Relaxed structures from a DFT study of W(NtBu)2(NMe2)2 adsorbed on a free sheet of graphene

They can include metastable forms and reference structures, such as a clean host or a free molecule. Learned potentials proposed many of the starting structures, and made any amorphous part.

A slab (C62H30N4W), relaxed in r2SCAN+rVV10 with the first atom held:
97
Lattice="12.2736 0 0 -6.1368 10.6293 0 0 0 24" pbc="T T F"
C 0 0 5.001
C 2.455 0 5.031
C 4.91 0 5.032
C 7.365 0 5.012
C 9.819 0 4.99
C 0 1.417 5.013
C 2.455 1.417 5.031
C 4.91 1.417 5.032
C 7.365 1.417 5.013
C 9.819 1.417 4.999
C -1.227 2.126 5.011
C 1.228 2.126 5.025
C 3.682 2.126 5.032
C 6.137 2.126 5.025
C 8.592 2.126 5.007
C -1.227 3.543 5.02
C 1.228 3.543 5.023
C 3.683 3.543 5.021
C 6.137 3.543 5.021
C 8.592 3.543 5.018
C -2.455 4.252 5.022
C 0 4.252 5.021
C 2.455 4.252 5.016
C 4.91 4.252 5.014
C 7.364 4.252 5.02
C -2.454 5.669 5.024
C 0.001 5.669 5.016
C 2.455 5.669 5.008
C 4.91 5.669 5.001
C 7.364 5.669 5.015
C -3.682 6.378 5.022
C -1.227 6.377 5.019
C 1.228 6.378 5.013
C 3.683 6.378 5
C 6.137 6.378 5.001
C -3.682 7.795 5.023
C -1.227 7.795 5.023
C 1.228 7.795 5.015
C 3.683 7.795 4.997
C 6.137 7.795 4.998
C -4.909 8.503 5.013
C -2.454 8.503 5.029
C 0.001 8.503 5.02
C 2.455 8.504 5.006
C 4.91 8.504 4.989
C -4.909 9.921 5.016
C -2.454 9.921 5.034
C 0.001 9.921 5.022
C 2.455 9.921 5.001
C 4.91 9.921 4.986
H 8.484 0.649 7.581
H 3.346 5.241 7.617
H -0.162 6.757 7.588
H 4.934 7.258 7.591
H 4.547 9.926 7.704
H -0.567 9.091 7.753
H 9.365 2.121 8.039
H 11.515 0.814 8.106
H 6.248 6.175 8.098
H 4.674 4.199 8.163
C 8.836 1.245 8.425
C 3.873 4.866 8.495
C 5.442 6.824 8.454
C 4.848 10.581 8.522
C 0.13 6.708 8.646
H 0.889 5.936 8.762
C -0.304 9.065 8.821
H 7.966 1.584 8.992
H 5.878 7.637 9.037
H 3.169 4.292 9.101
N 0.638 7.993 9.089
H 0.124 10.028 9.094
H -0.762 6.412 9.217
H 5.532 10.027 9.168
C 9.754 0.399 9.315
C 4.444 6.037 9.306
H -1.237 8.925 9.385
N 3.354 6.883 9.702
N 2.874 9.885 9.763
W 2.301 8.247 10.102
H 10.759 2.096 10.224
H 5.974 4.853 10.295
C 10.19 1.217 10.537
C 5.14 5.505 10.565
H 9.319 1.552 11.101
H 10.816 0.61 11.193
H 4.438 4.937 11.177
H 5.523 6.335 11.161
N 1.979 8.172 12.037
H 2.136 6.081 12.133
H 1.834 10.243 12.321
C 1.929 6.929 12.784
C 1.75 9.321 12.892
H 0.94 6.783 13.24
H 0.751 9.281 13.347
H 2.67 6.933 13.595
H 2.483 9.347 13.711

A slab (C62H30N4W), relaxed in r2SCAN+rVV10 with the first atom held:
97
Lattice="12.2736 0 0 -6.1368 10.6293 0 0 0 24" pbc="T T F"
C 0 0 5.001
C 2.454 0 5.006
C 4.909 0.001 5.013
C 7.364 0.001 5.015
C 9.819 0 5.011
C 0 1.417 5.006
C 2.455 1.418 5.004
C 4.909 1.418 5.003
C 7.363 1.418 5.005
C 9.819 1.418 5.005
C -1.228 2.126 5.004
C 1.227 2.126 5.006
C 3.682 2.127 4.994
C 6.136 2.127 5
C 8.591 2.127 5.002
C -1.228 3.543 5.003
C 1.227 3.543 5.005
C 3.682 3.544 4.982
C 6.136 3.544 4.989
C 8.591 3.544 4.999
C -2.455 4.252 4.998
C 0 4.252 5.006
C 2.455 4.252 4.994
C 4.909 4.253 4.975
C 7.364 4.252 4.992
C -2.455 5.669 4.991
C 0 5.669 5.007
C 2.455 5.67 4.997
C 4.909 5.67 4.973
C 7.364 5.669 4.984
C -3.682 6.378 4.984
C -1.228 6.378 4.999
C 1.227 6.378 5.009
C 3.682 6.378 4.987
C 6.136 6.378 4.978
C -3.682 7.795 4.987
C -1.228 7.795 5.005
C 1.227 7.795 5.016
C 3.682 7.795 5.002
C 6.137 7.795 4.986
C -4.91 8.504 4.987
C -2.455 8.503 5
C -0.001 8.504 5.016
C 2.454 8.504 5.015
C 4.909 8.504 4.998
C -4.909 9.921 4.999
C -2.455 9.921 5.008
C 0 9.921 5.018
C 2.454 9.921 5.016
C 4.909 9.921 5.005
H 9.9 2.637 7.582
H 4.761 3.088 7.596
H -2.398 6.415 7.615
H 7.394 7.072 7.6
H 7.929 1.316 7.734
H 5.092 5.659 7.696
H 3.055 3.323 8.027
H 3.374 5.819 8.119
H -4.4 8.71 8.095
H -1.963 8.049 8.152
C 4.063 3.184 8.429
C 4.38 5.675 8.523
C -2.257 7.051 8.49
C 7.597 7.715 8.458
C 9.824 2.896 8.647
C 7.831 1.564 8.8
H -2.035 3.893 8.792
H 4.085 2.256 9.003
H 6.682 7.798 9.046
H 6.772 1.578 9.055
N 8.441 2.851 9.082
H -1.448 6.634 9.092
H 10.442 2.176 9.203
H 4.625 6.521 9.165
C 4.468 4.369 9.316
C -3.553 7.114 9.307
H 8.316 0.759 9.37
N 8.38 5.779 9.709
N 5.814 4.148 9.762
W 7.544 4.271 10.103
H 2.511 4.605 10.225
H -3.065 8.99 10.288
C 3.545 4.442 10.538
C -3.334 7.967 10.562
H 3.591 3.512 11.107
H 3.848 5.262 11.191
H -2.53 7.548 11.171
H -4.244 7.993 11.164
N 7.74 4.002 12.037
H -2.685 4.989 12.143
H 5.905 3.026 12.312
C 8.889 4.467 12.792
C 6.774 3.334 12.889
H 9.414 3.627 13.266
H 7.213 2.445 13.362
H 8.577 5.155 13.591
H 6.44 4.004 13.695

A slab (C62H30N4W), relaxed in r2SCAN+rVV10 with the first atom held:
97
Lattice="12.2736 0 0 -6.1368 10.6293 0 0 0 24" pbc="T T F"
C 0 0 5.001
C 6.137 2.126 4.945
C 3.682 3.543 4.948
C 6.137 3.543 4.935
C 8.591 3.543 4.945
C 4.909 4.251 4.941
C 7.364 4.252 4.938
C 2.455 0 4.99
C 4.91 0 4.964
C 7.364 0 4.962
C 9.819 0 4.971
C 0 1.417 4.988
C 2.455 1.417 4.979
C 4.909 1.417 4.954
C 7.364 1.417 4.954
C 9.819 1.417 4.963
C -1.228 2.126 4.971
C 1.227 2.126 4.983
C 3.682 2.126 4.956
C 8.591 2.126 4.952
C -1.228 3.543 4.964
C 1.227 3.543 4.973
C -2.455 4.251 4.956
C -0.001 4.251 4.971
C 2.455 4.251 4.963
C -2.455 5.668 4.966
C 0 5.669 4.97
C 2.455 5.668 4.966
C 4.91 5.668 4.958
C 7.364 5.668 4.956
C -3.682 6.377 4.97
C -1.228 6.377 4.971
C 1.227 6.377 4.968
C 3.682 6.377 4.967
C 6.137 6.377 4.967
C -3.682 7.794 4.985
C -1.227 7.795 4.972
C 1.228 7.794 4.962
C 3.682 7.795 4.974
C 6.137 7.794 4.986
C -4.909 8.503 4.994
C -2.455 8.503 4.982
C 0 8.503 4.964
C 2.455 8.503 4.966
C 4.909 8.503 4.986
C -4.909 9.921 5.001
C -2.455 9.921 4.979
C 0 9.921 4.961
C 2.455 9.92 4.966
C 4.91 9.92 4.987
H 4.802 2.75 7.508
H 1.215 8.88 7.529
H 10.469 0.434 7.604
H 9.588 2.843 7.568
H 7.098 3.927 7.666
H -0.999 9.735 7.673
H 3.998 4.266 7.962
H -1.085 3.394 8.107
H 6.231 5.424 8.069
H -0.23 1.016 8.178
C 10.208 3.046 8.443
C 4.464 3.357 8.35
C 11.051 0.683 8.493
C 6.685 4.519 8.484
C 1.383 9.091 8.593
H 2.436 9.328 8.738
C -0.855 9.95 8.742
H 3.714 2.788 8.904
H 4.681 0.192 9.001
H 9.732 3.841 9.019
N 0.547 10.193 9.029
H 7.506 4.809 9.142
H 1.152 8.17 9.148
H 5.023 10.41 9.098
C 10.34 1.781 9.295
C 5.653 3.695 9.258
H -1.234 9.086 9.305
N 9.043 1.295 9.67
N 6.236 2.462 9.704
W 7.325 1.114 10.052
H 4.715 5.429 10.168
H -0.14 2.461 10.316
C 5.166 4.484 10.479
C -1.137 2.091 10.568
H 4.419 3.91 11.03
H 6.001 4.698 11.148
H 11.243 1.192 11.178
H 10.621 2.849 11.159
N 7.202 0.804 11.986
H 2.922 10.464 12.102
H 5.359 1.768 12.25
C 8.23 0.119 12.747
C 6.1 1.223 12.831
H 1.694 9.841 13.22
H 5.61 0.358 13.298
H 8.618 0.766 13.547
H 6.459 1.875 13.641

A slab (C62H30N4W), relaxed in r2SCAN+rVV10 with the first atom held:
97
Lattice="12.2736 0 0 -6.1368 10.6293 0 0 0 24" pbc="T T F"
C 0 0 5.001
C 2.455 0 4.999
C 4.91 0 4.987
C 7.364 0 4.978
C 9.819 0 4.985
C 0 1.417 4.989
C 2.455 1.417 4.993
C 4.91 1.417 4.989
C 7.365 1.417 4.984
C 9.819 1.417 4.979
C -1.227 2.126 4.972
C 1.227 2.126 4.989
C 3.682 2.126 4.987
C 6.137 2.126 4.987
C 8.592 2.126 4.978
C -1.227 3.543 4.955
C 1.227 3.543 4.979
C 3.682 3.543 4.982
C 6.137 3.543 4.986
C 8.592 3.543 4.971
C -2.454 4.252 4.957
C -0.001 4.252 4.964
C 2.454 4.252 4.98
C 4.91 4.252 4.983
C 7.364 4.252 4.981
C -2.455 5.669 4.962
C 0 5.669 4.961
C 2.455 5.669 4.976
C 4.91 5.669 4.985
C 7.364 5.669 4.984
C -3.682 6.377 4.979
C -1.228 6.378 4.956
C 1.227 6.378 4.965
C 3.682 6.378 4.98
C 6.137 6.378 4.991
C -3.682 7.795 4.988
C -1.227 7.795 4.96
C 1.227 7.795 4.958
C 3.682 7.795 4.979
C 6.137 7.795 4.997
C -4.909 8.503 5
C -2.454 8.503 4.979
C 0 8.503 4.959
C 2.455 8.504 4.965
C 4.909 8.503 4.993
C -4.909 9.921 5.003
C -2.454 9.92 4.99
C 0 9.92 4.975
C 2.455 9.92 4.975
C 4.91 9.921 4.994
H 3.799 4.888 7.548
H 2.621 2.77 7.595
H -0.256 7.062 7.59
H -1.002 3.105 7.739
H 2.164 7.884 7.689
H 9.531 3.386 7.946
H -1.612 4.758 7.903
H -0.839 8.703 7.941
H 1.558 9.522 8.001
C -1.746 3.728 8.24
C -0.508 7.762 8.389
C 1.862 8.582 8.471
C 3.768 4.917 8.646
C 2.601 2.818 8.692
H 1.708 2.306 9.046
H 4.701 4.467 9.014
H 3.74 5.959 8.961
H -1.331 7.339 8.967
H 3.483 2.275 9.06
N 2.609 4.197 9.143
H 2.724 8.775 9.112
C 0.711 7.983 9.29
H 11.253 1.536 9.718
C -1.559 3.637 9.757
N 1.151 6.727 9.827
H 9.523 1.831 9.972
N -0.224 4.054 10.085
H 0.023 9.893 10.061
C 10.528 2.185 10.214
H 8.682 4.232 10.241
H -2.437 5.576 10.153
W 1.239 5.023 10.284
C 0.346 8.922 10.444
C -2.569 4.541 10.47
H -0.464 8.493 11.037
H 1.207 9.075 11.096
H 10.675 2.104 11.292
H -2.423 4.492 11.551
N 1.724 4.968 12.186
H 2.614 6.866 12.225
H 0.857 3.088 12.524
C 2.429 6.024 12.888
C 1.417 3.852 13.06
H 3.393 5.666 13.275
H 2.334 3.396 13.456
H 1.841 6.378 13.747
H 0.817 4.185 13.919

The free adsorbate (C12H30N4W), relaxed in r2SCAN+rVV10:
47
C12H30N4W
W -0.636 -0.099 0.313
C -0.096 3.373 -1.598
C 0.691 2.672 -0.484
C 0.873 3.625 0.703
C 2.058 2.231 -1.011
N -0.065 1.536 -0.039
H -1.071 3.695 -1.229
H -0.253 2.69 -2.434
H 0.446 4.25 -1.958
H 1.411 3.125 1.509
H 1.438 4.51 0.401
H -0.098 3.947 1.083
H 1.935 1.541 -1.847
H 2.616 1.72 -0.225
H 2.639 3.093 -1.348
C 2.412 -1.53 -1.514
C 1.471 -2.302 -0.586
C 0.856 -3.488 -1.34
C 2.244 -2.808 0.638
N 0.404 -1.455 -0.135
H 1.86 -1.141 -2.371
H 2.857 -0.688 -0.982
H 3.212 -2.178 -1.878
H 0.177 -4.04 -0.688
H 0.293 -3.134 -2.205
H 1.636 -4.169 -1.686
H 2.662 -1.966 1.192
H 3.06 -3.466 0.332
H 1.581 -3.362 1.303
C -0.906 -1.434 3.001
N -0.894 -0.188 2.258
C -1.087 0.955 3.128
H -1.871 -1.584 3.504
H -0.731 -2.279 2.337
H -0.126 -1.434 3.775
H -2.063 0.909 3.631
H -1.035 1.881 2.56
H -0.316 0.982 3.911
C -3.225 0.741 -0.995
N -2.319 -0.344 -0.671
C -2.806 -1.615 -1.171
H -2.826 1.691 -0.644
H -4.209 0.586 -0.531
H -3.378 0.809 -2.081
H -2.097 -2.41 -0.951
H -2.955 -1.573 -2.259
H -3.772 -1.874 -0.717
